Relaxed structures from a DFT study of the aqueous cleavage of the Si-O bond of Si(OH)3-OSn(OH)3 (a cluster model of a silicate of Sn) by acid hydrolysis with H3O⁺; 3 further explicit waters

They can include metastable forms and fragments. Learned potentials proposed many of the starting structures.

The reactants' complex (15 H, 11 O, 1 Si and 1 Sn atoms, charge +1, singlet), relaxed in B3LYP-D4 in a continuum of water:
28
pbc="F F F"
O -0.193 2.423 -0.835
Sn -0.083 1.308 1.007
O 1.128 2.65 1.872
O 0.166 -0.049 2.742
O -0.921 -0.211 -0.012
Si -1.254 -1.772 0.084
O -0.315 -2.546 -1.021
O -0.882 -2.216 1.634
O -2.793 -2.182 -0.285
O 0.485 1.235 -2.997
O -1.792 2.051 1.754
O 1.704 -0.933 -1.875
O 1.823 0.46 0.341
H 0.272 3.277 -0.815
H 0.618 3.244 2.446
H -0.162 -0.967 2.529
H -0.485 -3.47 -1.261
H -1.006 -3.123 1.95
H -3.508 -1.93 0.319
H 0.925 0.398 -2.71
H 1.057 -1.651 -1.675
H 2.505 -1.36 -2.217
H -2.559 1.575 1.398
H 0.072 1.946 -1.709
H -0.289 0.961 -3.512
H 1.084 -0.142 3.052
H 1.836 -0.063 -0.523
H 2.565 1.088 0.318

The products' complex (15 H, 11 O, 1 Si and 1 Sn atoms, charge +1, singlet), relaxed in B3LYP-D4 in a continuum of water:
28
pbc="F F F"
O -0.706 -1.323 -0.652
Sn 1.12 -0.88 0.065
O 2.893 -0.809 0.986
O 1.772 -2.82 -0.812
O 1.527 0.175 -1.61
Si -1.486 1.98 -1.886
O -0.25 1.694 -2.905
O -2.456 3.028 -2.672
O -2.305 0.648 -1.447
O -0.906 2.61 -0.459
O 0.507 -2.032 1.86
O -1.125 -0.299 3.067
O 0.366 0.866 1.136
H -1.171 -1.971 -0.099
H 3.547 -0.357 0.429
H 2.509 -3.271 -0.363
H 0.47 1.129 -2.506
H -3.283 3.312 -2.254
H -1.761 -0.124 -1.121
H -0.383 3.427 -0.504
H 1.077 -3.488 -0.954
H -2.083 -0.39 2.935
H -0.144 -1.533 2.431
H 2.389 0.618 -1.559
H -1.009 -0.075 4.005
H 1.244 -2.293 2.439
H -0.249 0.63 1.879
H -0.104 1.544 0.571

An intermediate (15 H, 11 O, 1 Si and 1 Sn atoms, charge +1, singlet), relaxed in B3LYP-D4 in a continuum of water:
28
pbc="F F F"
O 2.062 1.714 0.338
Sn -0.09 1.988 0.228
O -2.083 1.649 0.026
O -0.012 0.53 1.917
O 0.096 0.158 -0.931
Si -0.646 -1.434 -0.799
O 0.263 -1.809 0.553
O -2.179 -0.945 -0.547
O -0.091 -1.895 -2.271
O -1.478 -3.321 -0.559
O -0.033 3.346 1.709
O 2.842 -0.726 0.667
O 0.254 3.088 -1.418
H 2.476 2.252 1.035
H -2.581 1.933 0.81
H -0.796 0.539 2.494
H 0.073 -2.641 1.013
H -2.282 0.031 -0.363
H -0.329 -2.764 -2.624
H -2.404 -3.408 -0.841
H 0.12 -0.409 1.63
H -1.016 -4.123 -0.86
H 3.405 -1.042 -0.057
H -0.112 4.241 1.343
H 2.011 -1.246 0.6
H 2.397 0.754 0.462
H -0.578 3.274 -1.881
H 0.712 0.264 -1.674

An intermediate (15 H, 11 O, 1 Si and 1 Sn atoms, charge +1, singlet), relaxed in B3LYP-D4 in a continuum of water:
28
pbc="F F F"
O 0.795 -3.195 -0.47
Sn 1.309 -1.282 -0.204
O 1.149 -0.693 -2.283
O 1.773 0.814 0.179
O -0.667 -0.577 -0.172
Si -1.631 0.998 -0.646
O -0.637 1.77 0.492
O -2.444 2.46 -1.012
O -0.968 0.755 -2.18
O -2.953 0.109 -0.156
O 3.29 -1.491 -0.31
O -0.328 0.406 2.916
O 1.229 -1.391 1.954
H -0.167 -3.303 -0.549
H 1.923 -0.223 -2.64
H 0.94 1.336 0.389
H -0.79 2.726 0.56
H -3.165 2.405 -1.655
H -1.115 1.483 -2.803
H -3.783 0.607 -0.128
H 2.416 0.972 0.892
H -0.488 0.981 2.133
H 3.53 -2.413 -0.496
H -1.248 -1.183 0.316
H 0.337 -0.09 -2.398
H 0.981 -2.265 2.303
H 0.098 0.977 3.575
H 0.612 -0.694 2.393
